Relaxed crystal structures

Zn3Ti2O7 (Cmc21), relaxed in r2SCAN:
{"group": "Cmc2_1", "cell": {"a": 18.096, "b": 5.17, "c": 5.226}, "sites": [["Zn", "4a", 0, 0.2436, 0], ["Zn", "8b", 0.1989, 0.2713, 0.079], ["Ti", "8b", 0.1038, 0.2531, 0.5436], ["O", "4a", 0, 0.133, 0.5896], ["O", "8b", 0.078, 0.428, 0.2053], ["O", "8b", 0.1298, 0.077, 0.8449], ["O", "8b", 0.2046, 0.3585, 0.4589]]}

SrCa2Ti2O7 (Cmc21), relaxed in r2SCAN:
{"group": "Cmc2_1", "cell": {"a": 19.397, "b": 5.522, "c": 5.471}, "sites": [["Sr", "4a", 0, 0.2526, 0.99], ["Ca", "8b", 0.1862, 0.2682, 0.0106], ["Ti", "8b", 0.1028, 0.2494, 0.4998], ["O", "4a", 0, 0.208, 0.4892], ["O", "8b", 0.0923, 0.4913, 0.2301], ["O", "8b", 0.1116, 0.0128, 0.7531], ["O", "8b", 0.2, 0.3066, 0.4769]]}

K2ThTi2O7 (Cmc21), relaxed in r2SCAN:
{"group": "Cmc2_1", "cell": {"a": 21.87, "b": 5.44, "c": 5.451}, "sites": [["Th", "4a", 0, 0.2456, 0.985], ["K", "8b", 0.1942, 0.2336, 0.0161], ["Ti", "8b", 0.0998, 0.2476, 0.514], ["O", "4a", 0, 0.1801, 0.5374], ["O", "8b", 0.0717, 0.4734, 0.2447], ["O", "8b", 0.092, 0.0371, 0.808], ["O", "8b", 0.1791, 0.2826, 0.5128]]}

Sr3Ti2O7 (P4/mmm), relaxed in r2SCAN:
{"group": "P4/mmm", "cell": {"a": 3.9, "c": 20.364}, "sites": [["Sr", "2h", 0.5, 0.5, 0.0947], ["Sr", "2h", 0.5, 0.5, 0.2802], ["Sr", "2g", 0, 0, 0.4106], ["Ti", "1a", 0, 0, 0], ["Ti", "2g", 0, 0, 0.1937], ["Ti", "1d", 0.5, 0.5, 0.5], ["O", "2f", 0, 0.5, 0], ["O", "2g", 0, 0, 0.096], ["O", "4i", 0, 0.5, 0.1921], ["O", "2g", 0, 0, 0.2893], ["O", "2h", 0.5, 0.5, 0.4026], ["O", "2e", 0, 0.5, 0.5]]}
